Relaxed structures: Fm-3m CaF2(111) on Fm-3m Li2O(111)

3 cells of CaF2(111) on 4 of Li2O(111), with [11-2] along [10-1]; the film is strained by −2.9% and −2.9% in the plane and +3.1% along its normal. The learned potential PET-MAD placed the film on the substrate, for up to three pairs of terminations. DFT then relaxed up to 6 Å on each side of the interface, with the rest of the substrate held and the rest of the film rigid, and the same atoms of each slab alone.

The interface (18 Ca, 36 F, 56 Li and 28 O atoms), relaxed in r2SCAN+rVV10:
138
Lattice="6.4555 0 0 -3.2277 5.5906 0 0 0 50.4" pbc="T T F"
Li 0.002 1.861 6.747
Li 3.23 1.861 6.747
Li -1.612 4.657 6.747
Li 1.616 4.657 6.747
O -1.611 2.794 7.374
O 1.616 2.794 7.374
O -3.225 5.589 7.374
O 0.003 5.589 7.374
Li 1.618 0.932 8.033
Li 4.846 0.932 8.033
Li 0.004 3.727 8.033
Li 3.232 3.727 8.033
Li 1.614 2.793 9.345
Li 4.842 2.793 9.345
Li 0 5.588 9.345
Li 3.228 5.588 9.345
O 1.619 0.931 10.002
O 4.846 0.931 10.002
O 0.005 3.726 10.002
O 3.232 3.726 10.002
Li 0.001 1.862 10.649
Li 3.229 1.862 10.649
Li -1.613 4.657 10.649
Li 1.615 4.657 10.649
Li 1.614 0.932 11.954
Li 4.842 0.932 11.954
Li 0 3.727 11.954
Li 3.228 3.727 11.954
O 0 1.864 12.613
O 3.228 1.864 12.613
O -1.614 4.659 12.613
O 1.614 4.659 12.613
Li 0 0 13.272
Li 3.228 0 13.272
Li -1.614 2.795 13.272
Li 1.614 2.795 13.272
Li 0 1.864 14.589
Li 3.228 1.864 14.589
Li -1.614 4.659 14.589
Li 1.614 4.659 14.589
O 0 0 15.248
O 3.228 0 15.248
O -1.614 2.795 15.248
O 1.614 2.795 15.248
Li 1.614 0.932 15.907
Li 4.842 0.932 15.907
Li 0 3.727 15.907
Li 3.228 3.727 15.907
Li 0 0 17.225
Li 3.228 0 17.225
Li -1.614 2.795 17.225
Li 1.614 2.795 17.225
O 1.614 0.932 17.884
O 4.842 0.932 17.884
O 0 3.727 17.884
O 3.228 3.727 17.884
Li 0 1.864 18.543
Li 3.228 1.864 18.543
Li -1.614 4.659 18.543
Li 1.614 4.659 18.543
Li 1.616 0.933 19.852
Li 4.839 0.933 19.852
Li 0 3.726 19.855
Li 3.226 3.722 19.851
O -0.004 1.86 20.508
O 3.227 1.862 20.511
O -1.616 4.66 20.509
O 1.615 4.657 20.508
Li 3.226 5.588 21.15
Li 3.225 0 21.169
Li 1.615 2.791 21.171
Li 4.837 2.792 21.17
Li 0.033 1.829 22.472
Li 3.227 1.859 22.504
Li -1.663 4.637 22.476
Li 1.619 4.707 22.472
O 1.58 2.737 23.139
O 4.807 2.846 23.147
O 0.061 5.588 23.145
O 3.225 5.587 23.144
Li -0.001 3.724 23.681
Li 1.669 0.803 23.794
Li 4.919 1.043 23.808
Li 3.085 3.733 23.797
F 2.077 0.002 25.825
F 5.356 1.754 25.821
F 2.198 3.723 25.826
Ca 1.055 1.837 26.664
Ca 4.299 3.686 26.659
Ca 1.049 5.544 26.661
F 3.21 1.826 27.495
F -0.019 3.688 27.461
F 3.21 5.554 27.528
F 1.056 1.84 29.044
F 4.299 3.681 29.044
F 1.044 5.543 29.044
Ca 3.209 1.825 29.875
Ca -0.019 3.688 29.887
Ca 3.209 5.551 29.87
F 5.36 1.82 30.706
F 2.137 3.69 30.707
F -1.098 5.554 30.707
F 3.208 1.823 32.266
F -0.02 3.687 32.266
F 3.208 5.551 32.266
Ca 5.36 1.823 33.098
Ca 2.132 3.687 33.098
Ca -1.096 5.551 33.098
F 1.056 1.822 33.929
F 4.284 3.685 33.929
F 1.056 5.549 33.929
F 5.36 1.823 35.498
F 2.132 3.687 35.498
F -1.095 5.551 35.498
Ca 1.056 1.823 36.329
Ca 4.284 3.687 36.329
Ca 1.056 5.551 36.329
F 3.208 1.822 37.16
F -0.02 3.685 37.16
F 3.208 5.549 37.16
F 1.057 1.821 38.727
F 4.285 3.685 38.727
F 1.057 5.548 38.727
Ca 3.207 1.822 39.566
Ca -0.021 3.686 39.566
Ca 3.207 5.549 39.566
F 5.361 1.821 40.396
F 2.133 3.684 40.396
F -1.095 5.548 40.396
F 3.211 1.818 41.941
F -0.017 3.682 41.941
F 3.211 5.546 41.941
Ca 5.362 1.818 42.78
Ca 2.134 3.681 42.78
Ca -1.094 5.545 42.78
F 1.058 1.819 43.646
F 4.286 3.682 43.646
F 1.058 5.546 43.646

The strained slab of Fm-3m CaF2(111) alone (18 Ca and 36 F atoms), relaxed in r2SCAN+rVV10:
54
Lattice="6.4555 0 0 -3.2277 5.5906 0 0 0 32" pbc="T T F"
F 5.359 1.818 7.09
F 2.132 3.681 7.09
F -1.096 5.545 7.09
Ca 1.056 1.818 7.945
Ca 4.283 3.681 7.945
Ca 1.056 5.545 7.945
F 3.208 1.817 8.78
F -0.02 3.681 8.78
F 3.208 5.545 8.78
F 1.055 1.817 10.323
F 4.283 3.681 10.323
F 1.055 5.545 10.323
Ca 3.206 1.817 11.158
Ca -0.021 3.681 11.158
Ca 3.206 5.545 11.159
F 5.358 1.817 11.988
F 2.131 3.681 11.988
F -1.097 5.545 11.988
F 3.206 1.817 13.55
F -0.022 3.681 13.55
F 3.206 5.544 13.55
Ca 5.357 1.817 14.382
Ca 2.13 3.681 14.382
Ca -1.098 5.544 14.382
F 1.053 1.815 15.213
F 4.281 3.679 15.213
F 1.053 5.543 15.213
F 5.357 1.817 16.782
F 2.13 3.681 16.782
F -1.098 5.544 16.782
Ca 1.054 1.817 17.613
Ca 4.281 3.681 17.613
Ca 1.054 5.544 17.613
F 3.205 1.815 18.444
F -0.023 3.679 18.444
F 3.205 5.543 18.444
F 1.054 1.815 20.012
F 4.282 3.678 20.012
F 1.054 5.542 20.012
Ca 3.204 1.816 20.851
Ca -0.024 3.679 20.851
Ca 3.204 5.543 20.851
F 5.358 1.814 21.68
F 2.13 3.678 21.68
F -1.097 5.541 21.68
F 3.208 1.812 23.225
F -0.019 3.676 23.225
F 3.208 5.539 23.225
Ca 5.359 1.811 24.065
Ca 2.131 3.675 24.065
Ca -1.097 5.538 24.065
F 1.056 1.812 24.93
F 4.284 3.676 24.93
F 1.056 5.539 24.93
